Relaxed structures: I41/amd Sn(110) on P213 CoSi(110)

4 cells of Sn(110) on 2 of CoSi(110), with [1-1-1] along [001]; the film is strained by +4.2% and −1.2% in the plane and −0.8% along its normal. The learned potential PET-MAD placed the film on the substrate, for up to three pairs of terminations. DFT then relaxed up to 6 Å on each side of the interface, with the rest of the substrate held and the rest of the film rigid, and the same atoms of each slab alone.

The interface (Co32Si32Sn24), relaxed in r2SCAN+rVV10:
88
Lattice="4.3759 0 0 0 12.3769 0 0 0 38.4" pbc="T T F"
Si 2.651 6.063 7.449
Si 2.651 12.252 7.449
Si 1.74 3.649 8.007
Co 0.485 5.526 8.023
Si 1.74 9.838 8.007
Co 0.485 11.714 8.023
Co 3.889 3.165 8.665
Co 3.889 9.353 8.665
Co 1.746 1.526 8.836
Co 1.746 7.715 8.836
Si 3.974 1.011 9.341
Si 3.974 7.2 9.341
Co 2.652 5.308 9.583
Co 2.652 11.496 9.583
Si 0.41 4.651 10.094
Si 0.41 10.839 10.094
Si 2.595 3.07 10.458
Si 2.595 9.258 10.458
Si 1.777 0.593 11.03
Si 1.777 6.781 11.03
Co 0.465 2.43 11.054
Co 0.465 8.618 11.054
Co 3.909 0.003 11.703
Co 3.909 6.191 11.703
Co 1.726 4.641 11.95
Co 1.726 10.829 11.95
Co 2.651 2.203 12.589
Si 3.966 4.063 12.577
Co 2.651 8.391 12.589
Si 3.966 10.252 12.577
Si 0.41 1.547 13.153
Si 0.41 7.736 13.153
Si 2.598 0 13.541
Si 2.598 6.188 13.541
Si 1.774 3.672 14.136
Co 0.459 5.541 14.137
Si 1.771 9.86 14.129
Co 0.459 11.734 14.13
Co 3.92 3.099 14.768
Co 3.916 9.284 14.76
Co 1.73 1.542 15.032
Co 1.72 7.727 15.024
Si 3.966 0.966 15.672
Co 2.641 5.291 15.692
Si 3.952 7.151 15.669
Co 2.65 11.485 15.674
Si 0.403 10.845 16.242
Si 0.419 4.662 16.267
Si 2.605 3.099 16.635
Si 2.578 9.281 16.605
Co 0.47 2.46 17.158
Co 0.438 8.632 17.169
Si 1.795 0.556 17.288
Si 1.757 6.747 17.266
Co 3.937 0.014 17.919
Co 3.91 6.199 17.909
Co 1.692 10.796 18.069
Co 1.713 4.614 18.169
Si 3.974 4.059 18.703
Co 2.611 8.434 18.74
Si 3.923 10.287 18.717
Co 2.712 2.176 18.777
Si 0.533 1.629 19.247
Si 0.365 7.85 19.296
Sn 2.442 6.278 20.227
Sn 3.108 0.198 20.611
Sn 1.532 9.988 20.643
Sn 1.897 3.422 20.879
Sn 0.122 6.851 22.256
Sn 0.91 0.757 22.828
Sn 4.103 3.874 22.991
Sn 2.865 9.207 23.151
Sn 3.034 1.679 24.874
Sn 1.95 4.964 24.87
Sn 0.97 7.893 24.938
Sn 4.225 11.174 24.855
Sn 0.908 1.791 26.95
Sn 4.19 4.886 26.95
Sn 3.096 7.98 26.95
Sn 2.002 11.074 26.95
Sn 3.65 0.239 29.01
Sn 2.556 3.333 29.01
Sn 1.462 6.427 29.01
Sn 0.368 9.521 29.01
Sn 1.462 0.247 31.008
Sn 0.368 3.342 31.008
Sn 3.65 6.436 31.008
Sn 2.556 9.53 31.008

The strained slab of I41/amd Sn(110) alone (Sn24), relaxed in r2SCAN+rVV10:
24
Lattice="4.3759 0 0 0 12.3769 0 0 0 24" pbc="T T F"
Sn 3.806 1.065 6.937
Sn 2.713 4.146 6.932
Sn 1.619 7.255 6.942
Sn 0.525 10.337 6.934
Sn 1.672 0.218 8.818
Sn 0.582 3.318 8.825
Sn 3.86 6.403 8.819
Sn 2.77 9.509 8.827
Sn 3.054 2.217 10.942
Sn 1.962 5.319 10.945
Sn 0.866 8.404 10.94
Sn 4.15 11.509 10.945
Sn 0.882 1.854 13.01
Sn 4.164 4.948 13.01
Sn 3.07 8.043 13.01
Sn 1.976 11.137 13.01
Sn 3.624 0.302 15.07
Sn 2.53 3.396 15.07
Sn 1.436 6.49 15.07
Sn 0.342 9.584 15.07
Sn 1.436 0.31 17.068
Sn 0.342 3.405 17.068
Sn 3.624 6.499 17.068
Sn 2.53 9.593 17.068
